Relaxed structures from a DFT study of gaseous P(NH2)3; name: triaminophosphine

They can include metastable forms and fragments. An ion may have rearranged or come apart. Learned potentials proposed many of the starting structures.

The neutral form of P(NH2)3 (6 H, 3 N and 1 P atoms, singlet), relaxed in ωB97X-D3(BJ):
10
pbc="F F F"
P -0.762 0.232 0.045
N 0.103 0.839 -1.281
H -0.401 0.907 -2.151
H 1.07 0.567 -1.399
N -0.498 -1.432 0.237
H 0.447 -1.787 0.174
H -1.181 -2.045 -0.179
N 0.442 0.684 1.199
H 0.213 0.348 2.125
H 0.568 1.688 1.23

The cation of P(NH2)3 (6 H, 3 N and 1 P atoms, charge +1, doublet), relaxed in ωB97X-D3(BJ):
10
pbc="F F F"
P -0.379 0.156 0.333
N -0.714 0.664 -1.183
H -0.859 -0.016 -1.918
H -1.151 1.563 -1.336
N 1.056 0.782 0.793
H 1.277 0.895 1.773
H 1.565 1.389 0.163
N -0.273 -1.474 0.328
H 0.585 -1.919 0.626
H -1.106 -2.04 0.421
